Relaxed structures from a DFT study of CH3C(O)CHCC adsorbed on Si-terminated CoSi2(111)

They can include metastable forms and reference structures, such as a clean host or a free molecule. Learned potentials proposed many of the starting structures, and made any amorphous part.

A slab (C5Co36H4OSi72), relaxed in rev-vdW-DF2 with the first 54 atoms held:
118
Lattice="11.3475 0 0 -5.6737 9.8272 0 0 0 27.5" pbc="T T F"
Si 0 2.184 6
Si 3.783 2.184 6
Si 7.565 2.184 6
Si -1.891 5.46 6
Si 1.891 5.46 6
Si 5.674 5.46 6
Si -3.782 8.735 6
Si 0 8.735 6
Si 3.783 8.735 6
Co 1.891 1.092 6.772
Co 5.674 1.092 6.772
Co 9.456 1.092 6.772
Co 0 4.368 6.772
Co 3.783 4.368 6.772
Co 7.565 4.368 6.772
Co -1.891 7.643 6.772
Co 1.891 7.643 6.772
Co 5.674 7.643 6.772
Si 0 0 7.544
Si 3.783 0 7.544
Si 7.565 0 7.544
Si -1.891 3.276 7.544
Si 1.891 3.276 7.544
Si 5.674 3.276 7.544
Si -3.783 6.552 7.544
Si 0 6.552 7.544
Si 3.783 6.552 7.544
Si 1.891 1.092 9.088
Si 5.674 1.092 9.088
Si 9.456 1.092 9.088
Si 0 4.368 9.088
Si 3.783 4.368 9.088
Si 7.565 4.368 9.088
Si -1.891 7.643 9.088
Si 1.891 7.643 9.088
Si 5.674 7.643 9.088
Co 0 0 9.861
Co 3.783 0 9.861
Co 7.565 0 9.861
Co -1.891 3.276 9.861
Co 1.891 3.276 9.861
Co 5.674 3.276 9.861
Co -3.783 6.552 9.861
Co 0 6.552 9.861
Co 3.783 6.552 9.861
Si 0 2.184 10.633
Si 3.783 2.184 10.633
Si 7.565 2.184 10.633
Si -1.891 5.46 10.633
Si 1.891 5.46 10.633
Si 5.674 5.46 10.633
Si -3.782 8.735 10.633
Si 0 8.735 10.633
Si 3.783 8.735 10.633
Si 1.916 3.27 12.184
Si 5.705 3.276 12.191
Si 9.456 3.259 12.187
Si -3.757 6.546 12.179
Si 0.018 6.54 12.195
Si 3.811 6.537 12.188
Si -5.641 9.808 12.187
Si -1.867 9.806 12.178
Si 1.928 9.781 12.203
Co 7.572 2.142 12.928
Co 0.003 2.184 12.919
Co 3.817 2.175 12.931
Co -1.88 5.444 12.927
Co 1.911 5.451 12.932
Co 5.702 5.471 12.949
Co -3.756 8.716 12.968
Co 0.017 8.717 12.958
Co 3.841 8.702 12.976
Si 1.902 1.123 13.645
Si 5.676 1.068 13.736
Si 9.472 1.076 13.708
Si 7.577 4.344 13.693
Si 0.005 4.371 13.712
Si 3.806 4.375 13.704
Si -1.874 7.619 13.735
Si 1.916 7.637 13.722
Si 5.728 7.63 13.797
Si 7.539 2.119 15.238
Si -0.017 2.207 15.223
Si 3.792 2.238 15.228
Si -1.925 5.422 15.24
Si 1.906 5.454 15.242
Si -3.74 8.842 15.217
Si 5.702 5.461 15.266
Si -0.002 8.704 15.287
Si 3.891 8.689 15.305
Co 1.89 1.173 15.922
Co 9.446 1.068 16.008
Co 7.548 4.273 15.989
Co -0.024 4.371 16.019
Co 3.806 4.401 16.014
Co 1.953 7.646 16.018
Co 5.628 1.048 16.066
Co -1.847 7.571 16.066
Co 5.829 7.655 16.188
Si 0.008 0.109 16.696
Si 5.65 3.234 16.681
Si 9.454 3.233 16.67
Si 1.89 3.316 16.68
Si 0.084 6.532 16.653
Si 3.843 6.572 16.72
Si 1.884 9.82 16.693
Si 3.713 0.108 16.811
C -3.626 7.806 16.899
Si 7.48 6.019 17.25
C -2.696 8.485 17.785
O 7.738 5.965 18.926
C -2.435 8.042 19.126
C -2.918 6.879 19.658
H -1.801 8.661 19.765
H -2.141 5.474 21.066
C -2.684 6.432 21.059
H 7.701 6.258 21.567
H -2.112 7.177 21.624

A slab (C5Co36H4OSi72), relaxed in rev-vdW-DF2 with the first 54 atoms held:
118
Lattice="11.3475 0 0 -5.6737 9.8272 0 0 0 27.5" pbc="T T F"
Si 0 2.184 6
Si 3.783 2.184 6
Si 7.565 2.184 6
Si -1.891 5.46 6
Si 1.891 5.46 6
Si 5.674 5.46 6
Si -3.782 8.735 6
Si 0 8.735 6
Si 3.783 8.735 6
Co 1.891 1.092 6.772
Co 5.674 1.092 6.772
Co 9.456 1.092 6.772
Co 0 4.368 6.772
Co 3.783 4.368 6.772
Co 7.565 4.368 6.772
Co -1.891 7.643 6.772
Co 1.891 7.643 6.772
Co 5.674 7.643 6.772
Si 0 0 7.544
Si 3.783 0 7.544
Si 7.565 0 7.544
Si -1.891 3.276 7.544
Si 1.891 3.276 7.544
Si 5.674 3.276 7.544
Si -3.783 6.552 7.544
Si 0 6.552 7.544
Si 3.783 6.552 7.544
Si 1.891 1.092 9.088
Si 5.674 1.092 9.088
Si 9.456 1.092 9.088
Si 0 4.368 9.088
Si 3.783 4.368 9.088
Si 7.565 4.368 9.088
Si -1.891 7.643 9.088
Si 1.891 7.643 9.088
Si 5.674 7.643 9.088
Co 0 0 9.861
Co 3.783 0 9.861
Co 7.565 0 9.861
Co -1.891 3.276 9.861
Co 1.891 3.276 9.861
Co 5.674 3.276 9.861
Co -3.783 6.552 9.861
Co 0 6.552 9.861
Co 3.783 6.552 9.861
Si 0 2.184 10.633
Si 3.783 2.184 10.633
Si 7.565 2.184 10.633
Si -1.891 5.46 10.633
Si 1.891 5.46 10.633
Si 5.674 5.46 10.633
Si -3.782 8.735 10.633
Si 0 8.735 10.633
Si 3.783 8.735 10.633
Si -1.864 3.266 12.189
Si 1.921 3.258 12.188
Si 5.69 3.264 12.187
Si -3.759 6.535 12.194
Si 0.044 6.526 12.192
Si 3.81 6.53 12.186
Si -5.64 9.807 12.193
Si -1.862 9.809 12.195
Si 1.917 9.804 12.188
Co 0.02 2.171 12.932
Co 3.799 2.165 12.944
Co 7.588 2.169 12.926
Co -1.86 5.453 12.931
Co -3.754 8.718 12.945
Co 0.026 8.709 12.937
Co 3.809 8.716 12.939
Co 1.93 5.432 12.962
Co 5.691 5.45 12.952
Si 1.906 1.082 13.713
Si 5.692 1.083 13.676
Si 9.473 1.084 13.694
Si 0.022 4.357 13.703
Si 7.581 4.357 13.673
Si -1.872 7.631 13.72
Si 1.918 7.622 13.707
Si 5.693 7.63 13.725
Si 3.817 4.342 13.752
Si -0.004 2.167 15.235
Si 7.589 2.173 15.245
Si -1.844 5.464 15.243
Si 0.025 8.701 15.249
Si 3.799 8.759 15.235
Si 3.793 2.166 15.27
Si 1.931 5.434 15.267
Si 5.678 5.455 15.281
Si -3.773 8.726 15.265
Co 7.602 4.38 15.944
Co 1.888 1.088 16.017
Co 5.689 1.062 15.951
Co 9.467 1.092 16.005
Co 0.036 4.359 16.001
Co -1.877 7.646 16.036
Co 1.928 7.624 16.005
Co 5.676 7.64 16.039
Co 3.847 4.305 16.093
Si 0.005 0.003 16.682
Si 3.796 0.019 16.688
Si -1.879 3.292 16.654
Si -3.77 6.535 16.675
Si 0.02 6.547 16.685
Si 1.897 9.82 16.656
Si 1.825 3.233 16.789
Si 5.819 3.221 16.756
Si 3.813 6.655 16.837
C 3.536 5.163 17.802
C 3.108 3.929 18.121
O 5.853 3.191 18.46
C 3.586 2.975 19.118
C 4.892 2.638 19.248
H 5.881 0.794 19.65
H 2.844 2.437 19.71
C 5.417 1.625 20.208
H 6.205 2.075 20.831
H 4.623 1.231 20.853

A slab (C5Co36H4OSi72), relaxed in rev-vdW-DF2 with the first 54 atoms held:
118
Lattice="11.3475 0 0 -5.6737 9.8272 0 0 0 27.5" pbc="T T F"
Si 0 2.184 6
Si 3.783 2.184 6
Si 7.565 2.184 6
Si -1.891 5.46 6
Si 1.891 5.46 6
Si 5.674 5.46 6
Si -3.782 8.735 6
Si 0 8.735 6
Si 3.783 8.735 6
Co 1.891 1.092 6.772
Co 5.674 1.092 6.772
Co 9.456 1.092 6.772
Co 0 4.368 6.772
Co 3.783 4.368 6.772
Co 7.565 4.368 6.772
Co -1.891 7.643 6.772
Co 1.891 7.643 6.772
Co 5.674 7.643 6.772
Si 0 0 7.544
Si 3.783 0 7.544
Si 7.565 0 7.544
Si -1.891 3.276 7.544
Si 1.891 3.276 7.544
Si 5.674 3.276 7.544
Si -3.783 6.552 7.544
Si 0 6.552 7.544
Si 3.783 6.552 7.544
Si 1.891 1.092 9.088
Si 5.674 1.092 9.088
Si 9.456 1.092 9.088
Si 0 4.368 9.088
Si 3.783 4.368 9.088
Si 7.565 4.368 9.088
Si -1.891 7.643 9.088
Si 1.891 7.643 9.088
Si 5.674 7.643 9.088
Co 0 0 9.861
Co 3.783 0 9.861
Co 7.565 0 9.861
Co -1.891 3.276 9.861
Co 1.891 3.276 9.861
Co 5.674 3.276 9.861
Co -3.783 6.552 9.861
Co 0 6.552 9.861
Co 3.783 6.552 9.861
Si 0 2.184 10.633
Si 3.783 2.184 10.633
Si 7.565 2.184 10.633
Si -1.891 5.46 10.633
Si 1.891 5.46 10.633
Si 5.674 5.46 10.633
Si -3.782 8.735 10.633
Si 0 8.735 10.633
Si 3.783 8.735 10.633
Si 0.036 0 12.197
Si -1.862 3.279 12.195
Si 1.911 3.264 12.179
Si 5.7 3.265 12.18
Si -3.749 6.533 12.195
Si 0.019 6.53 12.184
Si 3.797 6.534 12.19
Si -1.866 9.801 12.189
Si 1.91 9.805 12.189
Co 3.805 2.169 12.914
Co 7.587 2.169 12.923
Co 5.698 5.448 12.928
Co -3.749 8.713 12.948
Co 3.812 8.728 12.927
Co 0.024 2.195 12.962
Co 1.898 5.438 12.951
Co -1.864 5.458 12.974
Co 0.014 8.707 12.952
Si 1.914 1.085 13.695
Si 5.695 1.074 13.689
Si 9.478 1.088 13.703
Si 3.799 4.354 13.688
Si 7.585 4.357 13.71
Si 1.913 7.629 13.703
Si 5.693 7.632 13.706
Si 0.012 4.37 13.783
Si -1.873 7.633 13.78
Si 3.842 2.168 15.193
Si 7.575 2.17 15.222
Si 1.932 5.429 15.238
Si 5.677 5.446 15.229
Si 3.795 8.72 15.235
Si 0.041 2.218 15.276
Si -1.852 5.473 15.286
Si -3.754 8.717 15.258
Si 0.017 8.711 15.253
Co 1.904 1.079 15.993
Co 5.712 1.069 16.001
Co 9.491 1.08 16.006
Co 3.807 4.337 15.989
Co 7.58 4.367 16.017
Co 1.92 7.625 16.006
Co 5.68 7.643 16.016
Co -1.901 7.652 16.138
Co -0.023 4.385 16.173
Si 3.791 0.099 16.636
Si 9.373 3.205 16.65
Si 5.691 3.257 16.686
Si 3.807 6.527 16.677
Si 7.492 6.522 16.658
Si -5.669 9.822 16.672
Si 1.929 9.821 16.672
Si 2.039 3.153 16.796
Si 0.201 6.623 16.912
C 0.959 4.058 17.888
O -0.94 7.411 18.017
C 0.224 5.117 18.216
C -1.317 6.676 19.111
C -0.69 5.48 19.266
H -3.273 7.481 19.408
C -2.342 7.309 19.976
H -0.875 4.831 20.122
H -1.992 8.293 20.327
H -2.569 6.672 20.839

A slab (C5Co36H4OSi72), relaxed in rev-vdW-DF2 with the first 54 atoms held:
118
Lattice="11.3475 0 0 -5.6737 9.8272 0 0 0 27.5" pbc="T T F"
Si 0 2.184 6
Si 3.783 2.184 6
Si 7.565 2.184 6
Si -1.891 5.46 6
Si 1.891 5.46 6
Si 5.674 5.46 6
Si -3.782 8.735 6
Si 0 8.735 6
Si 3.783 8.735 6
Co 1.891 1.092 6.772
Co 5.674 1.092 6.772
Co 9.456 1.092 6.772
Co 0 4.368 6.772
Co 3.783 4.368 6.772
Co 7.565 4.368 6.772
Co -1.891 7.643 6.772
Co 1.891 7.643 6.772
Co 5.674 7.643 6.772
Si 0 0 7.544
Si 3.783 0 7.544
Si 7.565 0 7.544
Si -1.891 3.276 7.544
Si 1.891 3.276 7.544
Si 5.674 3.276 7.544
Si -3.783 6.552 7.544
Si 0 6.552 7.544
Si 3.783 6.552 7.544
Si 1.891 1.092 9.088
Si 5.674 1.092 9.088
Si 9.456 1.092 9.088
Si 0 4.368 9.088
Si 3.783 4.368 9.088
Si 7.565 4.368 9.088
Si -1.891 7.643 9.088
Si 1.891 7.643 9.088
Si 5.674 7.643 9.088
Co 0 0 9.861
Co 3.783 0 9.861
Co 7.565 0 9.861
Co -1.891 3.276 9.861
Co 1.891 3.276 9.861
Co 5.674 3.276 9.861
Co -3.783 6.552 9.861
Co 0 6.552 9.861
Co 3.783 6.552 9.861
Si 0 2.184 10.633
Si 3.783 2.184 10.633
Si 7.565 2.184 10.633
Si -1.891 5.46 10.633
Si 1.891 5.46 10.633
Si 5.674 5.46 10.633
Si -3.782 8.735 10.633
Si 0 8.735 10.633
Si 3.783 8.735 10.633
Si -1.865 3.261 12.187
Si 1.923 3.256 12.189
Si 5.704 3.271 12.196
Si -3.767 6.542 12.187
Si 0.029 6.541 12.185
Si 3.816 6.539 12.185
Si -5.646 9.809 12.193
Si -1.878 9.804 12.192
Si 1.942 9.804 12.192
Co 0.023 2.174 12.931
Co 3.811 2.16 12.935
Co 7.596 2.163 12.933
Co 1.918 5.444 12.932
Co -1.87 5.45 12.931
Co 0.028 8.732 12.921
Co 5.692 5.463 12.971
Co -3.778 8.72 12.961
Co 3.833 8.71 12.969
Si 1.908 1.08 13.712
Si 5.698 1.084 13.704
Si 9.481 1.074 13.713
Si 0.012 4.356 13.689
Si 3.801 4.353 13.693
Si 7.584 4.36 13.683
Si -1.874 7.633 13.669
Si 1.914 7.632 13.682
Si 5.708 7.627 13.808
Si 0.02 2.178 15.234
Si 3.807 2.174 15.248
Si 7.593 2.159 15.244
Si 1.862 5.421 15.226
Si 0.048 8.741 15.226
Si -1.872 5.45 15.251
Si 5.671 5.464 15.297
Si -3.761 8.709 15.291
Si 3.823 8.688 15.282
Co -1.836 7.656 15.936
Co 1.922 1.085 16.018
Co 5.698 1.086 16.016
Co 9.475 1.058 16.018
Co -0.005 4.341 16
Co 7.57 4.349 15.962
Co 3.773 4.357 15.986
Co 1.909 7.619 15.97
Co 5.756 7.634 16.198
Si 0.023 6.538 16.644
Si 0.028 0.087 16.67
Si 1.891 3.268 16.678
Si 5.683 3.275 16.659
Si 9.448 3.254 16.674
Si 3.684 6.482 16.738
Si -1.86 9.82 16.671
Si 1.902 9.804 16.677
Si -3.65 6.476 16.769
C 4.781 7.157 18.001
O -3.231 6.45 18.443
C 5.71 7.692 18.654
C -3.393 7.393 19.38
C -4.591 8.045 19.509
H -1.364 8.002 19.572
C -2.188 7.649 20.215
H -4.711 8.841 20.246
H -1.85 6.711 20.682
H -2.387 8.395 20.994

A slab (C5Co36H4OSi72), relaxed in rev-vdW-DF2 with the first 54 atoms held:
118
Lattice="11.3475 0 0 -5.6737 9.8272 0 0 0 27.5" pbc="T T F"
Si 0 2.184 6
Si 3.783 2.184 6
Si 7.565 2.184 6
Si -1.891 5.46 6
Si 1.891 5.46 6
Si 5.674 5.46 6
Si -3.782 8.735 6
Si 0 8.735 6
Si 3.783 8.735 6
Co 1.891 1.092 6.772
Co 5.674 1.092 6.772
Co 9.456 1.092 6.772
Co 0 4.368 6.772
Co 3.783 4.368 6.772
Co 7.565 4.368 6.772
Co -1.891 7.643 6.772
Co 1.891 7.643 6.772
Co 5.674 7.643 6.772
Si 0 0 7.544
Si 3.783 0 7.544
Si 7.565 0 7.544
Si -1.891 3.276 7.544
Si 1.891 3.276 7.544
Si 5.674 3.276 7.544
Si -3.783 6.552 7.544
Si 0 6.552 7.544
Si 3.783 6.552 7.544
Si 1.891 1.092 9.088
Si 5.674 1.092 9.088
Si 9.456 1.092 9.088
Si 0 4.368 9.088
Si 3.783 4.368 9.088
Si 7.565 4.368 9.088
Si -1.891 7.643 9.088
Si 1.891 7.643 9.088
Si 5.674 7.643 9.088
Co 0 0 9.861
Co 3.783 0 9.861
Co 7.565 0 9.861
Co -1.891 3.276 9.861
Co 1.891 3.276 9.861
Co 5.674 3.276 9.861
Co -3.783 6.552 9.861
Co 0 6.552 9.861
Co 3.783 6.552 9.861
Si 0 2.184 10.633
Si 3.783 2.184 10.633
Si 7.565 2.184 10.633
Si -1.891 5.46 10.633
Si 1.891 5.46 10.633
Si 5.674 5.46 10.633
Si -3.782 8.735 10.633
Si 0 8.735 10.633
Si 3.783 8.735 10.633
Si -1.865 3.261 12.187
Si 1.923 3.256 12.189
Si 5.704 3.271 12.196
Si -3.767 6.542 12.187
Si 0.029 6.541 12.185
Si 3.816 6.539 12.185
Si -5.647 9.81 12.193
Si -1.878 9.805 12.192
Si 1.942 9.804 12.192
Co 0.023 2.175 12.931
Co 3.811 2.16 12.935
Co 7.596 2.164 12.933
Co 1.918 5.445 12.932
Co -1.87 5.45 12.931
Co 0.028 8.732 12.921
Co 5.692 5.463 12.971
Co -3.778 8.72 12.961
Co 3.832 8.71 12.968
Si 1.908 1.08 13.712
Si 5.698 1.084 13.704
Si 9.481 1.074 13.713
Si 0.012 4.356 13.69
Si 3.8 4.353 13.693
Si 7.584 4.361 13.683
Si -1.874 7.634 13.669
Si 1.914 7.633 13.682
Si 5.708 7.627 13.807
Si 0.019 2.179 15.234
Si 3.807 2.175 15.248
Si 7.592 2.16 15.244
Si 1.861 5.422 15.226
Si 0.047 8.741 15.226
Si -1.872 5.451 15.251
Si 5.671 5.465 15.297
Si -3.762 8.709 15.291
Si 3.822 8.689 15.282
Co -1.837 7.657 15.937
Co 1.921 1.085 16.018
Co 5.698 1.087 16.016
Co 9.475 1.059 16.018
Co -0.005 4.342 16
Co 3.772 4.357 15.987
Co 7.57 4.35 15.963
Co 1.908 7.62 15.97
Co 5.755 7.635 16.197
Si 0.023 6.539 16.644
Si 0.027 0.088 16.669
Si 1.89 3.269 16.678
Si 5.683 3.276 16.659
Si 9.447 3.255 16.674
Si 3.684 6.483 16.739
Si -1.86 9.821 16.67
Si 1.902 9.805 16.677
Si -3.651 6.477 16.77
C 4.782 7.158 18
O -3.234 6.454 18.445
C 5.707 7.693 18.659
C -3.394 7.398 19.38
C -4.594 8.048 19.512
H -1.368 8.014 19.564
C -2.188 7.66 20.211
H -4.713 8.844 20.248
H -1.845 6.723 20.678
H -2.387 8.406 20.989
